Relaxed structures from a DFT study of SiMe3(NMe2) adsorbed on α-cristobalite SiO2(101) with 4.9 F per nm²

They can include metastable forms and reference structures, such as a clean host or a free molecule. Learned potentials proposed many of the starting structures, and made any amorphous part.

A slab (C5F8H23NO56Si33), relaxed in r2SCAN+rVV10 with the first 40 atoms held:
126
Lattice="12.8567 0 0 -2.0524 12.6918 0 0 0 29" pbc="T T F"
H 7.08 2.814 5
H 3.353 5.987 5
H -0.375 9.16 5
H 8.755 12.333 5
H 1.73 0.184 5.474
H 10.859 3.357 5.474
H 7.132 6.53 5.474
H 3.405 9.703 5.474
O 5.86 1.102 6.332
O 2.133 4.275 6.332
O 11.262 7.448 6.332
O 7.535 10.621 6.332
Si 6.589 2.542 6.355
Si 2.862 5.715 6.355
Si -0.866 8.888 6.355
Si 8.264 12.061 6.355
Si 2.254 0.294 6.843
O 9.267 0.518 6.773
Si 11.383 3.467 6.843
O 5.539 3.691 6.773
Si 7.656 6.64 6.843
O 1.812 6.864 6.773
Si 3.929 9.813 6.843
O 10.941 10.037 6.773
O 0 2.816 6.898
O 9.129 5.989 6.898
O 5.402 9.162 6.898
O 1.675 12.335 6.898
Si 5.232 0.017 7.345
O 2.383 1.84 7.29
Si 1.505 3.19 7.345
O 11.512 5.013 7.29
Si 10.634 6.363 7.345
O 7.785 8.186 7.29
Si 6.907 9.536 7.345
O 4.058 11.358 7.29
O 7.806 2.577 7.414
O 4.078 5.75 7.414
O 0.351 8.923 7.414
O 9.48 12.096 7.414
Si 9.102 1.716 7.846
Si 5.377 4.894 7.838
Si 1.65 8.066 7.843
Si 10.777 11.238 7.843
O 10.407 2.673 7.865
O 6.682 5.845 7.866
O 2.953 9.018 7.866
O -0.776 12.193 7.865
O 5.283 0.623 8.85
O 1.53 3.828 8.83
O 10.655 6.993 8.835
O 6.958 10.159 8.823
O 8.888 1.127 9.326
O 5.17 4.305 9.325
O 1.447 7.473 9.331
O 10.572 10.647 9.33
Si 4.737 0.358 10.347
O 0.243 2.127 10.333
Si 0.979 3.563 10.32
O 9.385 5.286 10.347
Si 10.101 6.736 10.327
Si 6.335 10.038 10.309
O 1.83 11.672 10.313
O 5.541 8.617 10.382
O 5.411 11.305 10.586
O 3.747 1.587 10.736
O -0.061 4.724 10.736
O 9.047 7.888 10.733
Si 9.49 1.239 10.818
Si 5.788 4.533 10.798
Si 2.055 7.65 10.819
Si -1.691 10.802 10.823
O 10.984 0.62 10.858
O 7.243 3.842 10.9
O 3.523 6.994 10.912
O -0.229 10.125 10.913
O 5.952 6.102 11.141
O 9.622 2.804 11.243
O 2.19 9.209 11.22
O -1.528 12.358 11.238
Si 12.48 0.997 11.297
Si 8.766 4.159 11.312
Si 5.028 7.417 11.308
Si 1.279 10.53 11.297
O 2.201 3.607 11.372
O 11.32 6.786 11.385
O 7.571 9.983 11.366
O 5.862 0.302 11.492
Si 3.533 2.8 11.77
O 4.798 3.796 11.84
Si -0.23 5.937 11.79
O 1.068 6.883 11.838
Si 8.855 9.114 11.77
O 10.17 10.043 11.834
O 8.567 0.462 11.862
Si 5.169 12.222 12.002
F 12.496 1.552 12.773
F 8.81 4.695 12.795
F 5.083 7.851 12.82
F 1.324 11.078 12.777
H 6.519 2.226 12.945
F 5.077 10.862 12.883
F 3.335 2.228 13.224
F -0.439 5.348 13.23
F 8.633 8.534 13.215
H 7.853 11.55 13.539
H 8.145 2.153 13.651
H 4.877 0.575 13.753
C 7.105 1.864 13.789
N 6.984 0.384 13.872
H 10.29 0.519 14.011
H 3.386 11.697 14.348
C 5.614 0.077 14.376
C 7.835 12.261 14.366
H 6.727 2.331 14.7
H 5.484 10.029 15.081
H 8.508 11.887 15.143
Si 6.145 12.434 15.119
H 5.493 0.437 15.401
C 5.568 10.816 15.829
H 8.72 1.944 16.196
H 4.614 10.903 16.352
C 8.263 1.001 16.498
H 6.311 10.501 16.567
H 7.281 1.22 16.924
H 8.874 0.585 17.304

A slab (C5F8H23NO56Si33), relaxed in r2SCAN+rVV10 with the first 40 atoms held:
126
Lattice="12.8567 0 0 -2.0524 12.6918 0 0 0 29" pbc="T T F"
H 7.08 2.814 5
H 3.353 5.987 5
H -0.375 9.16 5
H 8.755 12.333 5
H 1.73 0.184 5.474
H 10.859 3.357 5.474
H 7.132 6.53 5.474
H 3.405 9.703 5.474
O 5.86 1.102 6.332
O 2.133 4.275 6.332
O 11.262 7.448 6.332
O 7.535 10.621 6.332
Si 6.589 2.542 6.355
Si 2.862 5.715 6.355
Si -0.866 8.888 6.355
Si 8.264 12.061 6.355
Si 2.254 0.294 6.843
O 9.267 0.518 6.773
Si 11.383 3.467 6.843
O 5.539 3.691 6.773
Si 7.656 6.64 6.843
O 1.812 6.864 6.773
Si 3.929 9.813 6.843
O 10.941 10.037 6.773
O 0 2.816 6.898
O 9.129 5.989 6.898
O 5.402 9.162 6.898
O 1.675 12.335 6.898
Si 5.232 0.017 7.345
O 2.383 1.84 7.29
Si 1.505 3.19 7.345
O 11.512 5.013 7.29
Si 10.634 6.363 7.345
O 7.785 8.186 7.29
Si 6.907 9.536 7.345
O 4.058 11.358 7.29
O 7.806 2.577 7.414
O 4.078 5.75 7.414
O 0.351 8.923 7.414
O 9.48 12.096 7.414
Si 9.105 1.718 7.849
Si 5.375 4.891 7.844
Si 1.649 8.065 7.844
Si 10.778 11.238 7.845
O 10.408 2.674 7.865
O 6.68 5.845 7.866
O 2.953 9.019 7.866
O -0.774 12.191 7.866
O 5.261 0.643 8.835
O 1.539 3.823 8.832
O 10.672 6.993 8.832
O 6.935 10.161 8.835
O 8.911 1.138 9.341
O 5.161 4.297 9.328
O 1.445 7.468 9.328
O 10.571 10.645 9.33
Si 4.704 0.354 10.32
O 0.254 2.077 10.276
Si 0.979 3.522 10.314
O 9.366 5.254 10.27
Si 10.102 6.694 10.311
O 5.634 8.432 10.299
Si 6.378 9.867 10.321
O 1.916 11.607 10.306
O 3.654 1.504 10.738
O -0.077 4.664 10.739
O 9.05 7.842 10.723
O 5.327 11.016 10.74
Si 9.509 1.279 10.842
Si 5.771 4.439 10.818
Si 2.047 7.61 10.821
Si -1.68 10.779 10.823
O 10.983 0.63 10.907
O 7.242 3.779 10.872
O 3.518 6.951 10.894
O -0.204 10.128 10.883
O 5.916 5.989 11.246
O 2.189 9.161 11.249
Si 12.499 0.991 11.3
O 9.634 2.83 11.275
Si 8.746 4.169 11.287
Si 5.028 7.328 11.303
Si 1.303 10.501 11.304
O -1.545 12.329 11.261
O 5.917 0.39 11.383
O 2.186 3.558 11.385
O 11.305 6.716 11.386
O 7.589 9.892 11.385
O 8.523 0.475 11.824
Si 3.492 2.713 11.797
O 4.793 3.657 11.829
Si -0.238 5.878 11.793
O 1.058 6.827 11.821
Si 8.894 9.044 11.794
O 10.204 9.976 11.821
Si 5.169 12.231 11.792
F 12.587 1.61 12.742
F 8.763 4.805 12.727
F 5.071 7.911 12.763
F 1.338 11.081 12.764
F 3.288 2.13 13.237
F -0.432 5.301 13.237
F 8.697 8.429 13.221
F 4.95 11.649 13.233
H 8.818 11.742 13.417
H 8.287 2.436 13.97
H 10.414 3.666 14.215
H 7.303 11.334 14.229
C 8.367 11.525 14.389
H 8.142 0.838 14.71
C 8.608 1.819 14.82
H 8.81 10.604 14.774
N 10.053 1.701 14.857
H 0.231 0.731 14.973
H 11.779 2.888 15.009
C 10.696 2.991 15.029
Si 10.707 0.256 15.57
H 8.198 2.286 15.73
C 12.535 0.471 15.877
H 10.411 3.487 15.972
H -1.963 12.226 16.26
H -0.123 1.242 16.625
H 6.735 12.39 17.065
C 7.81 12.54 17.194
H 8.216 11.623 17.629
H 9.999 0.649 17.924

A slab (C5F8H23NO56Si33), relaxed in r2SCAN+rVV10 with the first 40 atoms held:
126
Lattice="12.8567 0 0 -2.0524 12.6918 0 0 0 29" pbc="T T F"
H 7.08 2.814 5
H 3.353 5.987 5
H -0.375 9.16 5
H 8.755 12.333 5
H 1.73 0.184 5.474
H 10.859 3.357 5.474
H 7.132 6.53 5.474
H 3.405 9.703 5.474
O 5.86 1.102 6.332
O 2.133 4.275 6.332
O 11.262 7.448 6.332
O 7.535 10.621 6.332
Si 6.589 2.542 6.355
Si 2.862 5.715 6.355
Si -0.866 8.888 6.355
Si 8.264 12.061 6.355
Si 2.254 0.294 6.843
O 9.267 0.518 6.773
Si 11.383 3.467 6.843
O 5.539 3.691 6.773
Si 7.656 6.64 6.843
O 1.812 6.864 6.773
Si 3.929 9.813 6.843
O 10.941 10.037 6.773
O 0 2.816 6.898
O 9.129 5.989 6.898
O 5.402 9.162 6.898
O 1.675 12.335 6.898
Si 5.232 0.017 7.345
O 2.383 1.84 7.29
Si 1.505 3.19 7.345
O 11.512 5.013 7.29
Si 10.634 6.363 7.345
O 7.785 8.186 7.29
Si 6.907 9.536 7.345
O 4.058 11.358 7.29
O 7.806 2.577 7.414
O 4.078 5.75 7.414
O 0.351 8.923 7.414
O 9.48 12.096 7.414
Si 9.104 1.718 7.845
Si 5.378 4.892 7.845
Si 1.648 8.064 7.845
Si 10.778 11.237 7.845
O 10.408 2.673 7.866
O 6.68 5.848 7.865
O 2.953 9.018 7.866
O -0.775 12.192 7.866
O 5.259 0.644 8.835
O 1.534 3.817 8.835
O 10.668 6.996 8.832
O 6.939 10.169 8.832
O 8.899 1.125 9.33
O 5.186 4.298 9.33
O 1.439 7.471 9.33
O 10.575 10.643 9.33
Si 4.703 0.362 10.322
O 0.241 2.1 10.317
Si 0.979 3.537 10.323
O 9.38 5.266 10.295
Si 10.111 6.707 10.318
O 5.628 8.448 10.285
Si 6.373 9.883 10.316
O 1.904 11.62 10.311
O 3.655 1.517 10.736
O -0.068 4.692 10.736
O 9.058 7.855 10.734
O 5.329 11.037 10.733
Si 9.508 1.268 10.822
Si 5.789 4.455 10.824
Si 2.048 7.621 10.821
Si -1.679 10.789 10.824
O 10.981 0.611 10.885
O 7.262 3.806 10.909
O 3.517 6.959 10.883
O -0.208 10.129 10.896
O 9.654 2.82 11.244
O 5.916 6.011 11.238
O 2.193 9.173 11.241
O -1.533 12.341 11.246
Si 12.487 0.987 11.308
Si 8.777 4.165 11.306
Si 5.023 7.346 11.293
Si 1.301 10.508 11.308
O 5.914 0.396 11.386
O 2.193 3.578 11.386
O 11.319 6.745 11.386
O 7.581 9.904 11.385
O 8.53 0.484 11.828
Si 3.5 2.73 11.791
O 4.805 3.664 11.819
Si -0.232 5.898 11.798
O 1.067 6.845 11.833
Si 8.891 9.062 11.794
O 10.189 10.012 11.828
Si 5.169 12.243 11.8
F 5.059 7.954 12.743
F 12.521 1.559 12.772
F 8.859 4.757 12.761
F 1.342 11.082 12.771
F 3.298 2.148 13.233
F -0.436 5.311 13.236
F 8.689 8.475 13.232
F 4.964 11.643 13.232
H 6.212 2.121 13.578
H 4.189 5.399 13.723
H 6.684 6.087 13.788
H 7.806 2.753 14.022
C 6.902 2.276 14.411
H 7.19 1.295 14.799
C 4.288 5.25 14.811
C 6.601 5.917 14.871
H 3.578 4.477 15.104
N 5.631 4.893 15.198
H 7.593 5.644 15.232
H 3.98 6.191 15.287
H 6.329 6.878 15.327
H 3.899 2.197 15.683
Si 6.124 3.334 15.759
C 4.635 2.446 16.449
H 8.34 3.989 16.72
H 4.955 1.506 16.906
C 7.416 3.546 17.096
H 4.139 3.037 17.221
H 7.678 2.574 17.52
H 7.046 4.178 17.906
